Relaxed structures: Pmn21 Ag3PS4(010) on I-42d CuAlS2(101)

2 cells of Ag3PS4(010) on 3 of CuAlS2(101), with [001] along [11-1]; the film is strained by −1.1% and −4.5% in the plane and +3.4% along its normal. The learned potential PET-MAD placed the film on the substrate, for up to three pairs of terminations. DFT then relaxed up to 6 Å on each side of the interface, with the rest of the substrate held and the rest of the film rigid, and the same atoms of each slab alone.

The interface (48 Ag, 24 Al, 24 Cu, 16 P and 112 S atoms), relaxed in r2SCAN+rVV10:
224
Lattice="-2.6386 5.8518 0 -13.193 -5.8518 0 0 0 60.48" pbc="T T F"
S -11.865 -4.226 7.14
S -9.227 1.626 7.14
S -3.95 1.626 7.14
S -11.886 -0.674 8.072
S -6.609 -0.674 8.072
S -3.97 5.178 8.072
Al -10.968 -2.648 8.298
Al -8.329 3.203 8.298
Al -3.052 3.203 8.298
Al -13.182 -4.879 8.778
Al -10.543 0.973 8.778
Al -5.266 0.973 8.778
S -14.42 -3.061 9.481
S -9.143 -3.061 9.481
S -6.504 2.791 9.481
Cu -13.037 -1.278 9.941
Cu -7.759 -1.278 9.941
Cu -5.121 4.574 9.941
S -14.541 0.417 10.595
S -9.264 0.417 10.595
S -3.987 0.417 10.595
Cu -10.596 -3.644 11.144
Cu -7.958 2.208 11.144
Cu -2.68 2.208 11.144
S -11.861 -1.848 11.821
S -6.584 -1.848 11.821
S -3.945 4.004 11.821
Al -10.554 -0.097 12.368
Al -5.277 -0.097 12.368
Al -2.639 5.755 12.368
S -11.839 1.663 12.957
S -6.562 1.664 12.957
S -1.285 1.664 12.957
Al -13.193 -2.428 13.546
Al -7.916 -2.428 13.546
Al -5.277 3.424 13.546
S -14.512 -0.683 14.104
S -9.235 -0.683 14.104
S -3.958 -0.683 14.104
Cu -13.193 1.093 14.724
Cu -7.916 1.093 14.724
Cu -2.639 1.093 14.724
S -11.908 -2.999 15.312
S -9.27 2.853 15.312
S -3.993 2.853 15.312
Cu -10.554 -1.238 15.901
Cu -5.277 -1.238 15.901
Cu -2.639 4.614 15.901
S -11.874 0.538 16.521
S -6.596 0.538 16.521
S -1.319 0.538 16.521
Al -13.193 -3.569 17.079
Al -10.554 2.283 17.079
Al -5.277 2.283 17.079
S -14.477 -1.809 17.668
S -9.2 -1.809 17.668
S -6.562 4.043 17.668
Al -13.193 -0.048 18.256
Al -7.916 -0.048 18.256
Al -2.639 -0.048 18.256
S -11.874 -4.156 18.814
S -9.235 1.696 18.814
S -3.958 1.696 18.814
Cu -10.554 -2.38 19.434
Cu -7.916 3.472 19.434
Cu -2.639 3.472 19.434
S -11.872 -0.615 19.993
S -6.623 -0.598 20.024
S -3.998 5.223 20.038
Cu -13.154 -4.756 20.635
Cu -10.591 1.181 20.582
Cu -5.25 1.143 20.667
S -14.482 -2.971 21.187
S -9.226 -2.88 21.226
S -6.617 2.926 21.23
Al -13.115 -1.283 21.748
Al -7.962 -1.091 21.772
Al -5.264 4.629 21.822
S -14.306 0.547 22.296
S -9.234 0.683 22.347
S -3.917 0.541 22.45
Al -10.426 -3.55 23.018
Al -2.466 2.215 23.016
Al -8 2.498 22.98
S -11.813 -1.824 23.528
S -3.791 4.034 23.485
S -6.694 -1.596 23.56
Cu -0.12 0.176 23.658
Cu -10.816 0.161 23.804
Cu -5.653 0.445 23.911
Cu -5.362 3.053 24.551
S -1.355 1.56 24.782
S -9.333 -4.129 24.895
S -7.091 1.889 24.886
Cu -13.156 -2.619 25.138
Cu -8.259 -2.176 25.061
Ag -11.281 -4.671 26.311
S -8.845 -0.835 26.751
S -13.022 -1.452 27.026
S -5.575 0.206 27.02
S -2.834 2.872 27.233
Ag -10.428 0.993 27.494
Ag -6.481 2.594 27.467
P -7.081 -0.813 27.924
Ag -3.752 5.076 27.864
S -13.055 -4.575 28.028
S -6.417 -2.756 28.027
P -14.188 -2.804 28.085
Ag -10.738 -1.795 28.303
Ag -3.96 1.193 28.724
S -9.735 -4.14 28.941
S -3.23 -1.327 29.01
S -7.664 0.112 29.674
S -14.387 -2.221 30.041
Ag -12.885 -5.712 30.288
Ag -8.721 2.546 30.458
S -11.086 -0.849 30.683
P -11.975 1.004 30.808
P -5.356 3.864 30.892
S -4.531 2 31.006
Ag -12.448 -2.88 31.537
Ag -6.016 -0.049 31.545
Ag -1.981 1.731 31.509
Ag -8.711 -1.224 31.588
S -13.72 0.898 31.913
S -10.717 2.211 31.922
S -7.123 3.824 31.913
S -4.121 5.137 31.922
S -12.695 -2.18 34.018
S -9.101 -0.574 34.029
S -6.099 0.745 34.018
S -2.505 2.352 34.029
Ag -13.282 0.222 34.369
Ag -10.532 1.48 34.388
Ag -6.686 3.148 34.369
Ag -3.936 4.405 34.388
P -13.944 -3.405 35.1
P -7.348 -0.479 35.1
S -13.086 -5.261 35.165
S -6.489 -2.335 35.165
Ag -10.786 -1.676 35.532
Ag -4.189 1.25 35.532
S -9.713 -4.033 36.088
S -3.116 -1.107 36.088
S -14.336 -2.576 36.937
S -7.739 0.35 36.937
Ag -15.395 -0.221 37.499
Ag -8.799 2.705 37.499
S -11.117 -0.869 37.865
P -11.967 0.989 37.926
S -4.521 2.057 37.865
P -5.371 3.915 37.926
Ag -12.513 -2.907 38.637
Ag -5.916 0.019 38.637
Ag -8.67 -1.241 38.655
Ag -2.074 1.685 38.655
S -13.72 0.898 38.999
S -10.717 2.211 39.008
S -7.123 3.824 38.999
S -4.121 5.137 39.008
S -12.695 -2.18 41.104
S -9.101 -0.574 41.115
S -6.099 0.745 41.104
S -2.505 2.352 41.115
Ag -13.282 0.222 41.455
Ag -10.532 1.48 41.474
Ag -6.686 3.148 41.455
Ag -3.936 4.405 41.474
P -13.944 -3.405 42.186
P -7.348 -0.479 42.186
S -13.086 -5.261 42.251
S -6.489 -2.335 42.251
Ag -10.786 -1.676 42.618
Ag -4.189 1.25 42.618
S -9.713 -4.033 43.174
S -3.116 -1.107 43.174
S -14.336 -2.576 44.023
S -7.739 0.35 44.023
Ag -15.395 -0.221 44.585
Ag -8.799 2.705 44.585
S -11.117 -0.869 44.951
P -11.967 0.989 45.012
S -4.521 2.057 44.951
P -5.371 3.915 45.012
Ag -12.513 -2.907 45.723
Ag -8.67 -1.241 45.741
Ag -5.916 0.019 45.723
Ag -2.074 1.685 45.741
S -13.72 0.898 46.085
S -10.717 2.211 46.094
S -7.123 3.824 46.085
S -4.121 5.137 46.094
S -12.695 -2.18 48.19
S -9.101 -0.574 48.202
S -6.099 0.745 48.19
S -2.505 2.352 48.202
Ag -13.26 0.258 48.584
Ag -10.578 1.446 48.611
Ag -6.663 3.184 48.584
Ag -3.981 4.372 48.611
P -13.942 -3.41 49.238
P -7.346 -0.484 49.238
S -13.105 -5.276 49.324
S -6.509 -2.35 49.324
Ag -10.785 -1.641 49.812
Ag -4.188 1.285 49.812
S -9.706 -4.069 50.385
S -3.109 -1.143 50.385
S -14.32 -2.535 51.068
S -7.723 0.391 51.068
Ag -15.408 -0.214 51.709
Ag -8.811 2.712 51.709
S -11.114 -0.902 52.215
S -4.517 2.024 52.215
Ag -12.303 -3.194 52.32
Ag -8.604 -1.535 52.315
Ag -5.706 -0.268 52.32
P -11.966 0.961 52.268
Ag -2.007 1.391 52.315
P -5.37 3.887 52.268
S -13.708 0.811 53.333
S -10.704 2.169 53.339
S -7.111 3.737 53.333
S -4.107 5.095 53.339

The strained slab of Pmn21 Ag3PS4(010) alone (48 Ag, 16 P and 64 S atoms), relaxed in r2SCAN+rVV10:
128
Lattice="-2.6386 5.8518 0 -13.193 -5.8518 0 0 0 40.32" pbc="T T F"
S -12.673 -2.228 6.889
S -9.092 -0.667 6.888
S -6.077 0.698 6.889
S -2.495 2.259 6.888
Ag -13.227 -0.075 7.895
Ag -10.328 1.188 7.886
Ag -6.63 2.851 7.895
Ag -3.732 4.114 7.886
S -13.092 -5.302 8.014
P -13.946 -3.43 7.956
S -6.495 -2.376 8.014
P -7.35 -0.504 7.956
Ag -10.786 -1.678 8.5
Ag -4.189 1.248 8.501
S -9.709 -3.986 9.152
S -3.112 -1.06 9.152
S -14.321 -2.613 9.844
S -7.724 0.313 9.844
Ag -15.388 -0.2 10.412
Ag -8.792 2.726 10.412
S -11.133 -0.884 10.888
S -4.536 2.042 10.888
P -11.965 0.983 10.974
P -5.368 3.909 10.974
Ag -12.554 -2.941 11.62
Ag -8.655 -1.208 11.646
Ag -5.958 -0.016 11.62
Ag -2.059 1.718 11.646
S -13.717 0.892 12.016
S -10.715 2.205 12.025
S -7.12 3.817 12.016
S -4.118 5.131 12.025
S -12.692 -2.186 14.121
S -9.098 -0.58 14.132
S -6.096 0.739 14.121
S -2.502 2.346 14.132
Ag -13.28 0.216 14.472
Ag -10.529 1.474 14.491
Ag -6.683 3.142 14.472
Ag -3.933 4.399 14.491
P -13.941 -3.411 15.203
P -7.345 -0.485 15.203
S -13.083 -5.267 15.268
S -6.486 -2.341 15.268
Ag -10.783 -1.682 15.635
Ag -4.186 1.244 15.635
S -9.71 -4.039 16.191
S -3.113 -1.113 16.191
S -14.333 -2.582 17.04
S -7.736 0.344 17.04
Ag -15.392 -0.227 17.603
Ag -8.796 2.699 17.603
S -11.114 -0.875 17.969
P -11.964 0.983 18.029
S -4.518 2.051 17.969
P -5.368 3.909 18.029
Ag -12.51 -2.913 18.741
Ag -5.913 0.013 18.741
Ag -8.667 -1.247 18.758
Ag -2.071 1.679 18.758
S -13.717 0.892 19.102
S -10.715 2.205 19.111
S -7.12 3.817 19.102
S -4.118 5.131 19.111
S -12.692 -2.186 21.207
S -9.098 -0.58 21.219
S -6.096 0.739 21.207
S -2.502 2.346 21.219
Ag -13.28 0.216 21.558
Ag -10.529 1.474 21.577
Ag -6.683 3.142 21.558
Ag -3.933 4.399 21.577
P -13.941 -3.411 22.289
P -7.345 -0.485 22.289
S -13.083 -5.267 22.354
S -6.486 -2.341 22.354
Ag -10.783 -1.682 22.721
Ag -4.186 1.244 22.721
S -9.71 -4.039 23.278
S -3.113 -1.113 23.278
S -14.333 -2.582 24.126
S -7.736 0.344 24.126
Ag -15.392 -0.227 24.689
Ag -8.796 2.699 24.689
S -11.114 -0.875 25.055
P -11.964 0.983 25.116
S -4.518 2.051 25.055
P -5.368 3.909 25.116
Ag -12.51 -2.913 25.827
Ag -8.667 -1.247 25.845
Ag -5.913 0.013 25.827
Ag -2.071 1.679 25.845
S -13.717 0.892 26.188
S -10.715 2.205 26.198
S -7.12 3.817 26.188
S -4.118 5.131 26.198
S -12.692 -2.186 28.294
S -9.098 -0.58 28.305
S -6.096 0.739 28.294
S -2.502 2.346 28.305
Ag -13.257 0.252 28.688
Ag -10.575 1.439 28.715
Ag -6.66 3.178 28.688
Ag -3.978 4.365 28.715
P -13.939 -3.416 29.342
P -7.343 -0.49 29.342
S -13.102 -5.282 29.427
S -6.506 -2.356 29.427
Ag -10.782 -1.648 29.915
Ag -4.185 1.278 29.915
S -9.703 -4.075 30.488
S -3.106 -1.149 30.488
S -14.317 -2.541 31.171
S -7.72 0.385 31.171
Ag -15.405 -0.22 31.812
Ag -8.808 2.706 31.812
S -11.111 -0.908 32.318
S -4.514 2.018 32.318
Ag -12.3 -3.2 32.424
Ag -8.601 -1.541 32.418
Ag -5.703 -0.274 32.424
P -11.963 0.955 32.371
Ag -2.004 1.385 32.418
P -5.367 3.881 32.371
S -13.705 0.805 33.436
S -10.7 2.163 33.442
S -7.108 3.731 33.436
S -4.104 5.089 33.442

The interface (48 Ag, 24 Al, 24 Cu, 16 P and 112 S atoms), relaxed in r2SCAN+rVV10:
224
Lattice="-2.6386 5.8518 0 -13.193 -5.8518 0 0 0 60.48" pbc="T T F"
S -14.845 -1.872 7.172
S -9.568 -1.872 7.172
S -4.291 -1.872 7.172
Cu -13.29 -3.168 7.781
Cu -8.013 -3.168 7.781
Cu -5.374 2.683 7.781
Cu -13.519 -0.597 8.41
Cu -8.242 -0.597 8.41
Cu -2.965 -0.597 8.41
S -11.763 -4.327 8.711
S -9.125 1.525 8.711
S -3.848 1.525 8.711
Al -10.469 -2.465 9.114
Al -7.831 3.387 9.114
Al -2.554 3.387 9.114
S -11.804 -0.74 9.828
S -6.527 -0.74 9.828
S -3.888 5.112 9.828
Al -13.202 -4.789 10.409
Al -10.564 1.062 10.409
Al -5.286 1.062 10.409
S -9.246 -3.051 10.967
S -6.608 2.801 10.967
S -1.331 2.801 10.967
Cu -13.194 -1.281 11.571
Cu -7.917 -1.281 11.571
Cu -5.279 4.571 11.571
S -14.547 0.474 12.166
S -9.27 0.474 12.166
S -3.993 0.474 12.166
Cu -10.554 -3.618 12.755
Cu -7.916 2.234 12.755
Cu -2.639 2.234 12.755
S -11.874 -1.842 13.375
S -6.596 -1.842 13.375
S -3.958 4.01 13.375
Al -10.554 -0.097 13.932
Al -5.277 -0.097 13.932
Al -2.639 5.755 13.932
S -11.839 1.663 14.521
S -6.562 1.664 14.521
S -1.285 1.664 14.521
Al -13.193 -2.428 15.11
Al -7.916 -2.428 15.11
Al -5.277 3.424 15.11
S -14.512 -0.683 15.668
S -9.235 -0.683 15.668
S -3.958 -0.683 15.668
Cu -13.193 1.093 16.287
Cu -7.916 1.093 16.287
Cu -2.639 1.093 16.287
S -11.908 -2.999 16.876
S -9.27 2.853 16.876
S -3.993 2.853 16.876
Cu -10.554 -1.238 17.465
Cu -5.277 -1.238 17.465
Cu -2.639 4.614 17.465
S -11.874 0.538 18.085
S -6.596 0.538 18.085
S -1.319 0.538 18.085
Al -13.193 -3.569 18.643
Al -10.554 2.283 18.643
Al -5.277 2.283 18.643
S -14.477 -1.809 19.231
S -9.2 -1.809 19.231
S -6.562 4.043 19.231
Al -7.878 -0.066 19.826
Al -13.207 -0.049 19.799
Al -2.642 -0.035 19.827
S -9.171 1.697 20.319
S -11.91 -4.178 20.427
S -3.925 1.742 20.384
Cu -7.854 3.435 21.033
Cu -10.524 -2.425 21.056
Cu -2.593 3.507 21.104
S -6.517 -0.601 21.528
S -11.958 -0.671 21.551
S -1.372 -0.566 21.615
Cu -10.413 0.926 22.054
Cu -5.238 1.2 22.184
Cu -13.208 -4.656 22.326
S -8.939 -3.027 22.58
S -6.573 2.94 22.867
S -1.39 2.919 23.028
Al -7.766 -1.183 23.314
Al -13.177 -1.178 23.417
Al -2.767 -1.032 23.357
Al -10.825 -3.32 23.621
S -9.116 0.481 23.835
S -14.419 0.599 24.113
S -4.089 0.64 24.09
Al -7.965 2.238 24.533
Al -2.954 2.481 24.686
S -11.504 -1.644 24.767
S -3.993 4.425 25.013
S -6.64 -1.92 25.074
Ag -12.448 -4.689 26.572
S -7.094 1.479 26.658
S -13.2 -2.312 27.032
S -10.107 -0.022 26.977
S -2.777 1.862 26.971
Ag -5.533 -0.764 27.102
Ag -2.465 -0.87 27.157
Ag -9.476 -2.251 27.811
P -8.84 1.209 27.948
Ag -5.055 1.955 28.109
P -1.708 3.346 28.088
S -2.638 5.173 28.118
S -7.008 -2.819 28.239
Ag -11.961 -0.697 28.647
S -10.469 -4.261 28.916
S -3.874 -1.654 28.971
S -8.091 0.316 29.646
S -1.561 2.584 29.974
Ag -0.466 0.24 30.343
Ag -7.363 -2.05 30.597
S -4.816 1.196 30.552
P -10.634 -3.562 30.823
P -4.007 -0.678 30.786
S -11.4 -1.654 30.914
Ag -13.919 -1.406 31.494
Ag -9.887 0.388 31.457
Ag -3.476 3.221 31.526
Ag -7.148 1.589 31.613
S -11.861 -4.814 31.898
S -8.858 -3.5 31.888
S -5.264 -1.888 31.898
S -2.262 -0.574 31.888
S -13.477 -2.028 34.005
S -9.883 -0.422 33.994
S -6.88 0.898 34.005
S -3.286 2.504 33.994
Ag -9.296 -2.824 34.344
Ag -2.699 0.102 34.344
Ag -12.046 -4.082 34.364
Ag -5.449 -1.156 34.364
P -8.634 0.803 35.076
S -9.492 2.658 35.14
P -2.038 3.729 35.076
S -2.896 5.584 35.14
Ag -11.792 -0.927 35.508
Ag -5.196 1.999 35.508
S -10.227 -4.421 36.064
S -3.63 -1.495 36.064
S -8.242 -0.027 36.913
S -1.646 2.899 36.913
Ag -7.183 -2.381 37.475
Ag -0.586 0.544 37.475
S -11.461 -1.734 37.841
S -4.864 1.192 37.841
P -10.611 -3.592 37.902
P -4.014 -0.666 37.902
Ag -13.908 -1.361 38.631
Ag -10.065 0.305 38.613
Ag -7.311 1.565 38.631
Ag -3.469 3.231 38.613
S -11.861 -4.814 38.984
S -8.858 -3.5 38.975
S -5.264 -1.888 38.984
S -2.262 -0.574 38.975
S -13.477 -2.028 41.091
S -9.883 -0.422 41.08
S -6.88 0.898 41.091
S -3.286 2.504 41.08
Ag -12.046 -4.082 41.45
Ag -9.296 -2.824 41.431
Ag -5.449 -1.156 41.45
Ag -2.699 0.102 41.431
P -8.634 0.803 42.162
S -9.492 2.658 42.227
P -2.038 3.729 42.162
S -2.896 5.584 42.227
Ag -11.792 -0.927 42.594
Ag -5.196 1.999 42.594
S -10.227 -4.421 43.15
S -3.63 -1.495 43.15
S -8.242 -0.027 43.999
S -1.646 2.899 43.999
Ag -7.183 -2.381 44.561
Ag -0.586 0.544 44.561
S -11.461 -1.734 44.927
S -4.864 1.192 44.927
P -10.611 -3.592 44.988
P -4.014 -0.666 44.988
Ag -13.908 -1.361 45.717
Ag -10.065 0.305 45.699
Ag -7.311 1.565 45.717
Ag -3.469 3.231 45.699
S -11.861 -4.814 46.07
S -8.858 -3.5 46.061
S -5.264 -1.888 46.07
S -2.262 -0.574 46.061
S -13.477 -2.028 48.177
S -9.883 -0.422 48.166
S -6.88 0.898 48.177
S -3.286 2.504 48.166
Ag -12.001 -4.048 48.587
Ag -9.318 -2.86 48.56
Ag -5.404 -1.122 48.587
Ag -2.722 0.065 48.56
P -8.636 0.807 49.214
P -2.039 3.733 49.214
S -9.473 2.674 49.299
S -2.877 5.599 49.299
Ag -11.793 -0.961 49.788
Ag -5.197 1.965 49.788
S -10.234 -4.385 50.361
S -3.637 -1.46 50.361
S -8.258 -0.068 51.044
S -1.662 2.858 51.044
Ag -7.171 -2.389 51.684
Ag -0.574 0.537 51.684
P -10.612 -3.563 52.243
S -11.464 -1.7 52.191
P -4.016 -0.637 52.243
S -4.868 1.226 52.191
Ag -13.975 -1.067 52.291
Ag -10.275 0.591 52.296
Ag -7.378 1.859 52.291
Ag -3.679 3.517 52.296
S -11.875 -4.772 53.314
S -8.87 -3.413 53.309
S -5.278 -1.846 53.314
S -2.274 -0.487 53.309
